Relaxed structures from a DFT study of the gas-phase abstraction RhCl3 + SiCl3 → RhCl2 + SiCl4

They can include metastable forms and fragments. Learned potentials proposed many of the starting structures.

The products' complex (6 Cl, 1 Rh and 1 Si atoms, doublet), relaxed in ωB97X-D3(BJ):
8
pbc="F F F"
Rh -0.217 0.328 1.237
Cl 1.867 -0.607 0.168
Cl -0.079 -1.089 2.955
Cl -2.108 1.26 1.969
Cl -0.187 1.778 -0.826
Si 0.459 -0.123 -1.244
Cl -1.069 -1.423 -1.209
Cl 1.334 -0.123 -3.049

The reactants' complex (6 Cl, 1 Rh and 1 Si atoms, doublet), relaxed in ωB97X-D3(BJ):
8
pbc="F F F"
Rh -0.369 0.602 1.154
Cl 1.418 1.885 1.251
Cl 0.204 -1.251 2.099
Cl -2.525 0.414 0.754
Cl -0.215 1.268 -2.097
Si 0.209 -0.273 -0.857
Cl -0.881 -1.894 -1.339
Cl 2.16 -0.751 -0.964
